Relaxed surfaces of PdSe2 (Pa-3)

Miller indices refer to the conventional cell with roughly a = 6.2 Å. A slab's termination, or an adsorbate's site, needn't be the most stable one. Unless it was free, the lattice is the bulk crystal's, which may come from another functional.

A (100) slab (8 Pd and 16 Se atoms), relaxed in r2SCAN:
24
Lattice="6.2369 0 0 0 6.2369 0 0 0 25.0155" pbc="T T F"
Se 2.372 0.819 6.992
Se 0.747 3.938 6.992
Pd 0.048 0.051 7.726
Pd 3.071 3.17 7.726
Se 5.533 2.454 8.21
Se 3.823 5.572 8.21
Se 2.428 2.348 10.276
Se 0.69 5.467 10.276
Pd -0.001 3.05 10.902
Pd 3.119 6.169 10.902
Se 5.537 0.632 11.586
Se 3.819 3.75 11.586
Se 2.418 0.632 13.43
Se 0.7 3.75 13.43
Pd 3.118 3.05 14.113
Pd 0.001 6.169 14.113
Se 5.547 2.348 14.74
Se 3.809 5.467 14.74
Se 2.414 2.454 16.806
Se 0.704 5.572 16.806
Pd 3.166 0.051 17.289
Pd 6.189 3.17 17.289
Se 5.49 0.819 18.023
Se 3.865 3.938 18.023
